Relaxed surfaces of K2LaN5H4O17 (Fdd2)

Miller indices refer to the conventional cell with roughly a = 11.4 Å, b = 21.8 Å, c = 12.5 Å. A slab's termination, or an adsorbate's site, needn't be the most stable one. Unless it was free, the lattice is the bulk crystal's, which may come from another functional.

A (110) slab (24 H, 12 K, 6 La, 30 N and 102 O atoms), relaxed in r2SCAN:
174
Lattice="12.0732 0 0 0 12.3212 0 0 0 33.3395" pbc="T T F"
O 11.988 11.135 8.296
O 6.077 2.417 8.71
O 10.53 9.769 9.166
N 11.505 10.57 9.25
N 5.458 1.612 9.381
O 4.195 1.632 9.476
H 1.833 0.856 9.645
H 7.883 10.084 9.61
O 3.689 11.017 9.632
O 2.666 9.106 9.693
O 6.066 0.731 10.083
N 3.006 10.152 10.23
K 2.521 6.569 10.269
O 7.885 9.504 10.378
O 11.963 10.766 10.442
H 1.052 12.186 10.515
O 1.636 0.652 10.567
O 9.372 6.981 10.608
O 0.029 7.626 10.924
H 7.067 9.696 10.872
O 9.397 11.93 10.99
K 7.829 2.685 11.215
O 7.824 5.639 11.345
N 8.49 6.683 11.442
O 2.686 10.404 11.442
La 4.114 0.249 11.686
O 3.998 4.682 11.657
La 10.135 9.352 11.681
O 5.483 10.246 11.736
O 3.003 2.756 11.814
N 4.05 3.451 11.791
O 0.423 5.706 11.85
N 11.91 6.796 11.848
N 10.085 0.184 11.861
O 10.197 1.424 11.879
O 5.151 2.857 11.91
K 0.327 2.996 12.232
O 8.282 7.481 12.406
H 1.071 9.956 12.402
O 10.669 11.799 12.726
O 11.109 7.115 12.769
O 3.163 7.279 12.808
H 7.065 11.941 12.771
O 6.521 0.422 12.85
N 5.196 9.88 12.919
O 0.377 9.693 13.033
O 9.824 4.102 13.12
O 8.177 10.385 13.081
K 5.881 6.004 13.311
O 5.595 8.805 13.366
O 2.198 0.392 13.54
H 0.746 8.902 13.46
O 4.498 10.659 13.613
H 6.471 0.562 13.816
N 2.742 7.061 13.938
O 7.981 3.375 14.021
O 4.091 1.262 14.101
N 9.113 3.941 14.099
N 8.555 10.029 14.237
O 1.58 7.426 14.291
O 9.675 9.443 14.32
N 2.922 0.908 14.444
H 11.26 6.811 14.611
O 1.118 4.488 14.69
O 3.445 6.468 14.805
H 4.965 2.704 14.866
O 12.044 2.661 14.913
K 11.954 12.242 15.099
O 7.871 10.245 15.23
O 5.278 3.502 15.328
O 9.468 4.335 15.256
N 0.394 3.719 15.372
H 10.633 5.776 15.533
O 6.649 0.986 15.589
O 2.514 1.058 15.586
O 11.198 6.569 15.553
O 6.899 5.683 15.818
O 9.409 1.408 15.858
H 4.532 3.716 15.918
K 5.349 9.199 16.162
O 5.212 11.901 16.423
N 5.839 0.633 16.502
O 0.108 4.084 16.554
O 0.442 8.76 16.648
La 7.556 3.21 16.67
La 1.519 6.301 16.67
N 7.556 6.34 16.67
O 7.556 7.571 16.67
O 2.597 8.76 16.691
N 1.519 9.416 16.67
O 1.519 10.648 16.67
N 9.272 0.633 16.837
O 2.931 4.084 16.785
O 9.899 11.901 16.917
K 9.763 9.199 17.178
H 10.58 3.716 17.421
O 5.702 1.408 17.481
O 8.213 5.683 17.522
O 8.462 0.986 17.75
O 0.524 1.058 17.754
H 4.478 5.776 17.806
O 3.914 6.569 17.787
O 9.833 3.502 18.011
N 2.645 3.719 17.967
O 5.643 4.335 18.083
O 7.24 10.245 18.109
K 3.157 12.242 18.241
O 3.067 2.661 18.426
H 10.146 2.704 18.473
O 11.666 6.468 18.535
O 1.92 4.488 18.65
H 3.852 6.811 18.728
N 0.116 0.908 18.895
O 1.458 7.426 19.048
O 5.436 9.443 19.02
N 6.556 10.029 19.102
O 11.02 1.262 19.238
N 5.998 3.941 19.24
O 7.13 3.375 19.319
N 0.296 7.061 19.402
H 8.641 0.562 19.524
O 10.614 10.659 19.726
O 0.841 0.392 19.8
H 2.292 8.902 19.88
K 9.231 6.004 20.028
O 9.516 8.805 19.973
O 5.287 4.102 20.219
O 2.661 9.693 20.306
O 6.934 10.385 20.258
N 9.915 9.88 20.421
O 8.59 0.422 20.489
O 11.949 7.279 20.532
O 4.002 7.115 20.571
O 4.442 11.799 20.614
H 8.046 11.941 20.568
O 6.829 7.481 20.934
H 1.968 9.956 20.937
K 2.711 2.996 21.108
O 9.96 2.857 21.43
N 5.027 0.184 21.478
O 4.914 1.424 21.46
O 0.035 2.756 21.526
N 11.062 3.451 21.548
O 2.615 5.706 21.49
N 3.202 6.796 21.491
O 9.628 10.246 21.604
La 10.997 0.249 21.654
O 11.114 4.682 21.682
La 4.976 9.352 21.659
N 6.621 6.683 21.897
O 0.352 10.404 21.897
O 7.288 5.639 21.995
K 7.282 2.685 22.124
O 5.714 11.93 22.35
O 3.009 7.626 22.415
H 8.044 9.696 22.468
O 5.739 6.981 22.732
O 1.402 0.652 22.772
H 1.986 12.186 22.824
O 3.149 10.766 22.898
O 7.226 9.504 22.961
K 0.517 6.569 23.071
N 0.032 10.152 23.109
O 9.045 0.731 23.256
O 0.372 9.106 23.647
H 1.205 0.856 23.694
H 7.228 10.084 23.729
O 11.423 11.017 23.707
O 10.916 1.632 23.863
N 9.653 1.612 23.958
N 3.607 10.57 24.089
O 4.581 9.769 24.174
O 9.034 2.417 24.63
O 3.123 11.135 25.044

A (010) slab (8 H, 4 K, 2 La, 10 N and 34 O atoms), relaxed in r2SCAN:
58
Lattice="8.3551 0 0 -0.7298 8.3232 0 0 0 27.2617" pbc="T T F"
H 8.265 0.493 8.033
H 7.679 7.282 8.082
O -0.231 8.105 8.313
O 5.127 1.361 8.72
K 3.731 3.623 9.086
N 6.122 0.918 9.293
O 7.153 1.641 9.471
O 5.442 8.053 9.705
O 7.187 5.876 9.887
O 1.566 6.838 9.984
O 1.996 1.719 10.22
O 5.647 4.533 10.63
N 6.377 5.511 10.777
O 2.602 5.194 10.962
N 1.722 6.067 10.955
La -0.551 8.199 10.995
N 2.732 1.571 11.234
O 3.71 2.28 11.439
O 6.333 6.191 11.849
O 0.95 6.203 11.95
O 2.415 0.645 12.043
O -0.147 2.3 12.146
O 6.499 0.986 12.233
N 7.025 2.107 12.522
H 2.964 8.279 13.144
H 5.205 0.143 13.249
O 6.403 2.959 13.152
K 4.24 4.693 13.185
O -0.44 7.968 13.613
O 3.737 7.968 13.648
H 1.027 0.143 14.013
O 2.225 2.959 14.11
K 0.062 4.693 14.076
H 7.141 8.279 14.118
N 2.847 2.107 14.74
O 2.322 0.986 15.029
O 4.031 2.3 15.116
O 6.592 0.645 15.219
O 5.128 6.203 15.312
O 2.155 6.191 15.412
O 7.888 2.28 15.823
N 6.91 1.571 16.027
O 6.779 5.194 16.3
N 5.899 6.067 16.307
La 3.626 8.199 16.267
N 2.199 5.511 16.485
O 1.47 4.533 16.632
O 6.173 1.719 17.041
O 5.743 6.838 17.278
O 3.01 5.876 17.375
O 1.264 8.053 17.556
O 2.975 1.641 17.79
N 1.945 0.918 17.969
K 7.909 3.623 18.176
O 0.949 1.361 18.542
O 3.946 8.105 18.949
H 4.087 0.493 19.229
H 3.502 7.282 19.18

A (131) slab (16 H, 8 K, 4 La, 20 N and 68 O atoms), relaxed in r2SCAN with the first 53 atoms held:
116
Lattice="8.3551 0 0 -3.0829 16.4249 0 0 0 28.4299" pbc="T T F"
N 5.263 6.26 11.901
O 5.691 10.12 11.869
N 0.72 12.308 11.921
O 6.191 7.062 11.999
O 1.404 2.096 12.083
K 6.439 0.146 12.154
O 4.491 2.22 12.16
O 3.544 13.531 12.254
O 5.326 5.119 12.424
O 5.366 14.68 12.508
N 4.741 13.627 12.624
N 0.604 2.654 12.881
La 3.281 10.895 12.857
O 1.133 9.255 12.984
O 0.768 3.883 13.105
O 1.022 12.18 13.149
O 5.28 12.595 13.13
O 1.188 15.296 13.228
O -0.306 2.02 13.423
N 4.369 2.348 13.415
H 3.039 6.783 13.486
O 2.635 5.903 13.582
O 3.868 8.445 13.56
O 3.503 3.188 13.816
K -0.68 6.054 14.125
O 5.044 1.699 14.199
N 0.969 9.285 14.233
N 0.563 15.017 14.25
H 3.067 5.553 14.383
O -0.634 15.368 14.403
N 4.733 8.709 14.452
H -0.26 12.372 14.48
H -1.77 12.57 14.465
O 0.059 8.651 14.775
O 4.856 9.93 14.774
O 1.769 9.986 14.908
O 5.409 7.835 14.972
O 3.153 12.406 15.043
H 2.407 13.034 15.008
O 3.959 15.972 15.036
O -1.024 12.438 15.08
H 3.917 12.988 15.202
O 1.102 14.357 15.192
O 5.826 4.515 15.424
H 2.675 3.003 15.468
O 5.199 14.273 15.598
N 4.898 15.506 15.662
O 3.836 5.155 16.038
K 7.311 2.259 16.089
N 4.898 4.487 16.232
O 2.27 2.772 16.323
O -2.731 16.226 16.413
O 0.717 5.352 16.502
O 4.815 5.024 7.803
N 4.217 4.724 8.805
H 2.088 2.425 9.098
O 3.036 5.125 9.053
H 3.6 2.397 9.374
O -0.534 5.955 9.633
O 2.748 2.064 9.702
O 4.735 3.949 9.703
O -1.931 10.653 9.894
H 3.274 9.477 10.054
O 0.628 4.2 10.194
N 0.362 5.432 10.27
O 4.516 11.425 10.603
K -0.228 8.621 10.714
N 5.568 10.735 10.769
O 2.951 9.084 10.872
H 3.452 8.252 10.981
O 1.093 6.128 11.067
O 1.413 11.64 11.106
O 4.212 6.553 11.245
La 2.884 4.308 11.508
O -0.178 13.059 11.566
K -0.842 15.945 11.59
H 2.699 1.931 16.558
O 3.468 0.174 16.69
K -1.564 9.523 16.844
O -0.82 6.83 16.925
La -0.905 14.313 16.949
O 4.954 3.783 17.269
N 0.067 6.08 17.329
N 1.44 16.319 17.331
O 5.461 0.686 17.396
K 2.717 10.367 17.388
O 0.534 12.205 17.46
O 5.848 12.18 17.552
O 2.779 7.269 17.701
O 1.49 15.197 17.905
O 4.575 8.448 18.021
N 3.975 7.359 18.089
La 2.54 4.556 18.25
N 5.032 12.831 18.271
O 0.382 2.969 18.411
O 0.375 5.999 18.54
O 4.537 6.336 18.543
O 5.302 14.051 18.476
N 0.407 12.233 18.737
O 4.025 12.316 18.741
O 3.063 2.031 18.943
H 2.348 0.407 19.025
O -1.187 15.958 19.051
O -0.252 13.192 19.22
O 0.895 11.351 19.426
K 3.849 16.186 19.51
N 0.357 2.894 19.678
N 3.996 2.261 19.795
H -0.794 15.498 19.801
O 4.233 3.46 20.053
O 4.602 1.328 20.311
O -0.375 2.099 20.257
O 1.138 3.655 20.309
O 2.651 5.926 20.523
H 3.526 5.818 20.912
H 2.035 5.499 21.129

A (011) slab (16 H, 8 K, 4 La, 20 N and 68 O atoms), relaxed in r2SCAN with the first 56 atoms held:
116
Lattice="11.2881 0 0 0 12.3231 0 0 0 29.0044" pbc="T T F"
La 2.822 6.052 12.064
La 5.644 12.214 12.064
O 4.929 4.569 12.518
O 3.537 10.731 12.518
O 3.121 0.522 12.632
N 5.792 5.497 12.611
O 5.345 6.684 12.632
N 2.674 11.659 12.611
O 6.988 5.257 12.68
O 1.479 11.419 12.68
N 11.14 5.856 12.819
N 8.614 12.018 12.819
K 0.645 1.88 12.984
K 7.821 8.041 12.984
O 9.945 5.917 13.061
O 9.81 12.079 13.061
H 5.264 2.87 13.189
O 9.347 2.889 13.156
H 3.202 9.032 13.189
O 10.408 9.051 13.156
O 7.751 0.24 13.575
O 5.53 2.042 13.626
O 0.715 6.401 13.575
O 2.936 8.203 13.626
O 2.351 3.973 13.729
O 6.115 10.134 13.729
H 6.402 2.266 14.001
H 2.064 8.427 14.001
N 9.123 2.879 14.365
N 10.631 9.041 14.365
O 3.293 5.651 14.698
O 5.173 11.813 14.698
O 7.938 2.949 14.816
N 2.822 4.485 14.78
O 0.528 9.111 14.816
N 5.644 10.646 14.78
O 10.055 2.792 15.203
O 9.699 8.954 15.203
O 0.88 0.528 15.349
O 7.586 6.69 15.349
H 8.086 0.508 15.383
H 0.38 6.67 15.383
O 2.822 3.868 15.849
O 5.644 10.029 15.849
N 7.809 5.647 15.963
N 0.657 11.809 15.963
K 3.467 1.182 16.137
O 8.994 5.222 16.127
K 4.999 7.343 16.137
O 10.76 11.384 16.127
H 9.224 0.107 16.312
O 8.352 0.544 16.318
H 10.53 6.269 16.312
O 0.114 6.706 16.318
O 6.877 4.965 16.457
O 1.589 11.127 16.457
O 3.863 5.951 7.979
O 4.603 12.112 7.979
N 3.569 5.874 9.145
N 4.898 12.036 9.145
O 2.336 5.844 9.537
O 6.13 12.005 9.537
O 6.443 3.549 9.911
O 2.024 9.71 9.911
H 2.311 3.842 10.122
O 4.433 5.817 10.074
H 6.156 10.003 10.122
O 4.033 11.978 10.074
N 6.232 2.547 10.58
N 2.234 8.708 10.58
O 5.058 2.104 10.767
O 3.409 8.266 10.767
H 3.42 3.069 10.855
H 5.046 9.23 10.855
O 2.559 3.507 10.995
K 8.827 4.232 10.986
O 5.907 9.669 10.995
K 10.927 10.393 10.986
O 7.179 1.905 11.128
O 1.287 8.067 11.128
O 0.283 5.24 11.8
O 8.183 11.401 11.8
O 5.95 2.026 17.217
O 2.516 8.187 17.217
La 8.437 2.962 17.479
La 0.029 9.124 17.479
O 10.619 1.43 17.837
O 10.997 3.551 17.808
O 9.135 7.591 17.837
O 8.757 9.713 17.808
N 0.169 2.377 17.895
N 8.297 8.539 17.895
O 1.371 2.172 18.033
O 7.095 8.333 18.033
N 5.444 2.775 18.13
N 3.022 8.937 18.13
K 1.922 5.056 18.183
K 6.544 11.218 18.183
O 4.225 2.792 18.305
O 4.241 8.953 18.305
H 8.793 5.978 18.639
H 10.961 12.14 18.639
O 6.23 3.469 18.808
O 2.237 9.63 18.808
O 8.699 5.061 18.949
O 11.055 11.222 18.949
O 7.961 0.972 19.082
O 0.505 7.134 19.082
H 9.058 5.021 19.842
H 10.697 11.183 19.842
N 8.729 1.359 20.037
O 9.135 2.553 19.961
N 11.026 7.52 20.037
O 10.619 8.715 19.961
O 9.055 0.603 20.929
O 10.699 6.765 20.929
